Relaxed structures: CoB

In CoB, one Co atom in 16 was replaced by Mn, Fe or Ni. All runs used one cell of 32 atoms, in which the atoms and the lattice relaxed.

CoB (I41/amd), relaxed in PBEsol:
{"group": "I4_1/amd", "origin": 2, "cell": {"a": 2.916, "c": 14.297}, "sites": [["B", "8e", 0, 0.25, 0.0371], ["Co", "8e", 0, 0.25, 0.1801]]}

Mn substituting for Co in CoB (I41/amd), 1 in 16, spin-polarized, relaxed in PBEsol:
32
Lattice="-0.0003 -5.808 0.0001 5.8577 0.0003 -0.0005 -1.465 -1.4522 7.1817" pbc="T T T"
Co 1.464 -5.786 0.781
Co 4.394 -5.843 0.788
Co 1.467 -2.925 0.782
Co 4.392 -2.869 0.789
B -0.004 -4.357 1.249
B 2.931 -4.358 1.251
B 0.022 -1.451 1.252
B 2.907 -1.45 1.254
B 0.014 -5.812 2.316
B 2.914 -5.812 2.315
B 0.014 -2.899 2.315
B 2.915 -2.9 2.315
Co 1.46 -4.355 2.812
Mn 4.394 -4.356 2.8
Co 1.462 -1.453 2.8
Co 4.394 -1.453 2.808
Co 0.006 -5.8 4.393
Co 2.922 -5.799 4.387
Co 0.005 -2.912 4.393
Co 2.922 -2.914 4.387
B 1.464 -4.356 4.87
B 4.393 -4.356 4.892
B 1.464 -1.452 4.852
B 4.393 -1.452 4.856
B 0.003 -4.366 5.931
B 2.924 -4.348 5.929
B 2.926 -1.461 5.912
B 0.002 -1.443 5.915
Co 1.483 -5.813 6.391
Co 4.373 -5.812 6.39
Co 1.458 -2.898 6.388
Co 4.399 -2.9 6.387

Fe substituting for Co in CoB (I41/amd), 1 in 16, spin-polarized, relaxed in PBEsol:
32
Lattice="-0.0001 -5.8142 0 5.8474 0.0001 -0.0002 -1.4621 -1.4536 7.1654" pbc="T T T"
Co 1.462 -5.797 0.784
Co 4.385 -5.838 0.788
Co 1.463 -2.924 0.784
Co 4.385 -2.883 0.789
B -0.005 -4.361 1.251
B 2.929 -4.361 1.253
B 0.016 -1.453 1.255
B 2.908 -1.453 1.256
B 0.008 -5.815 2.318
B 2.916 -5.815 2.318
B 0.007 -2.906 2.318
B 2.916 -2.907 2.318
Co 1.459 -4.36 2.804
Fe 4.387 -4.361 2.797
Co 1.46 -1.454 2.79
Co 4.387 -1.454 2.8
Co 0.007 -5.815 4.379
Co 2.917 -5.815 4.374
Co 0.006 -2.907 4.378
Co 2.917 -2.907 4.375
B 4.386 -4.36 4.846
B 1.462 -1.454 4.841
B 4.385 -1.454 4.85
B 1.461 -4.36 4.851
B -0.001 -4.368 5.909
B 2.924 -4.354 5.906
B 2.922 -1.46 5.903
B 0.002 -1.446 5.906
Co 1.476 -5.815 6.378
Co 4.371 -5.813 6.375
Co 1.455 -2.906 6.376
Co 4.392 -2.908 6.374

Ni substituting for Co in CoB (I41/amd), 1 in 16, relaxed in PBEsol:
32
Lattice="0 -5.823 0.0002 5.8457 0 -0.0001 -1.4616 -1.4559 7.1535" pbc="T T T"
Co 1.462 -5.851 0.781
Co 4.383 -5.775 0.795
Co 4.385 -2.958 0.795
Co 1.461 -2.884 0.782
B 0.029 -4.368 1.245
B 2.894 -4.368 1.243
B -0.021 -1.455 1.254
B 2.943 -1.455 1.253
B 0.013 -5.83 2.314
B 2.91 -5.83 2.314
B 0.014 -2.904 2.313
B 2.909 -2.904 2.313
Co 1.462 -4.369 2.78
Ni 4.384 -4.368 2.837
Co 1.462 -1.455 2.799
Co 4.384 -1.455 2.779
Co -0.004 -5.817 4.359
Co 2.927 -5.817 4.362
Co -0.004 -2.918 4.359
Co 2.926 -2.917 4.36
B 1.462 -4.367 4.834
B 1.462 -1.457 4.834
B 4.383 -1.457 4.827
B 4.383 -4.367 4.877
B 0.007 -4.358 5.898
B 2.916 -4.375 5.903
B -0.001 -1.465 5.887
B 2.924 -1.448 5.892
Co 1.446 -5.828 6.362
Co 4.4 -5.831 6.365
Co 1.474 -2.907 6.367
Co 4.371 -2.904 6.369
